Relaxed structures: C2/m In2Ge2O7(010) on P42/nmc HfO2(001)

2 cells of In2Ge2O7(010) on 5 of HfO2(001), with [001] along [110]; the film is strained by +2.5% and −4.0% in the plane and +1.3% along its normal. The learned potential PET-MAD placed the film on the substrate, for up to three pairs of terminations. DFT then relaxed up to 6 Å on each side of the interface, with the rest of the substrate held and the rest of the film rigid, and the same atoms of each slab alone.

The strained slab of C2/m In2Ge2O7(010) alone (20 Ge, 20 In and 70 O atoms), relaxed in r2SCAN+rVV10:
110
Lattice="3.5642 3.5642 0 -10.6927 7.1284 0 0 0 34.56" pbc="T T F"
O -4.37 3.655 6.725
O -9.717 7.219 6.726
O 0.549 3.617 6.767
O -4.796 7.182 6.768
In 2.545 3.647 6.947
In -2.8 7.211 6.948
O -1.963 3.471 7.837
O -7.309 7.035 7.838
Ge -0.31 3.174 8.241
Ge -3.546 4.084 8.233
Ge -5.655 6.739 8.242
Ge -8.892 7.648 8.233
O -0.479 1.424 8.519
O 2.221 2.225 8.492
O -5.826 4.989 8.52
O -3.125 5.789 8.492
O -4.138 3.381 9.75
O 0.366 3.873 9.715
O -9.485 6.945 9.75
O -4.98 7.438 9.716
In 2.575 3.609 10.105
In -2.771 7.174 10.105
In -0.103 5.398 11.098
In -5.45 8.963 11.098
O -1.537 1.629 11.362
O -6.883 5.193 11.362
O -2.238 5.593 11.374
O -7.584 9.157 11.374
O 0.768 1.794 12.815
Ge -0.865 2.348 12.821
O -3.116 3.118 12.822
O -0.611 4.098 12.821
Ge -2.928 4.877 12.82
O -4.578 5.358 12.815
Ge -6.211 5.913 12.821
O -8.462 6.682 12.822
O -5.957 7.663 12.821
Ge -8.275 8.441 12.82
O -1.522 1.656 14.306
O -6.868 5.221 14.306
O -2.253 5.569 14.293
O -7.6 9.133 14.293
In -0.105 5.391 14.528
In -5.451 8.956 14.528
In 2.569 3.609 15.575
In -2.777 7.173 15.575
O -4.196 3.439 15.796
O 0.421 3.785 15.806
O -9.542 7.003 15.796
O -4.926 7.349 15.806
O -0.442 1.335 17.282
O 2.062 2.316 17.281
Ge -0.255 3.095 17.28
O -1.905 3.576 17.275
Ge -3.538 4.13 17.281
O -5.789 4.9 17.282
O -3.284 5.881 17.281
Ge -5.601 6.659 17.28
O -7.251 7.141 17.275
Ge -8.885 7.695 17.281
O -4.195 3.438 18.766
O 0.42 3.787 18.754
O -9.541 7.003 18.766
O -4.927 7.351 18.754
In 2.569 3.609 18.989
In -2.778 7.173 18.989
In -0.104 5.391 20.035
In -5.451 8.955 20.035
O -1.522 1.657 20.256
O -6.869 5.221 20.256
O -2.253 5.567 20.266
O -7.599 9.132 20.266
O 0.768 1.794 21.736
Ge -0.865 2.348 21.742
O -3.116 3.118 21.743
O -0.611 4.098 21.742
Ge -2.928 4.877 21.74
O -4.578 5.358 21.736
Ge -6.211 5.913 21.742
O -8.462 6.682 21.743
O -5.957 7.663 21.742
Ge -8.275 8.441 21.74
O -1.536 1.635 23.206
O -6.883 5.199 23.206
O -2.24 5.591 23.19
O -7.586 9.155 23.19
In -0.105 5.397 23.463
In -5.451 8.961 23.463
In 2.577 3.61 24.458
In -2.77 7.175 24.458
O -4.148 3.376 24.816
O -9.495 6.94 24.816
O 0.377 3.88 24.856
O -4.97 7.444 24.856
O -0.45 1.425 26.049
O -5.796 4.989 26.049
O -3.117 5.785 26.07
O -8.463 9.349 26.07
Ge -0.308 3.177 26.324
Ge -3.555 4.085 26.331
Ge -5.654 6.741 26.324
Ge -8.902 7.649 26.331
O -1.969 3.459 26.714
O -7.315 7.023 26.714
In 2.547 3.642 27.615
In -2.799 7.206 27.615
O 0.554 3.62 27.799
O -4.372 3.651 27.845
O -9.718 7.216 27.845
O -4.793 7.184 27.799
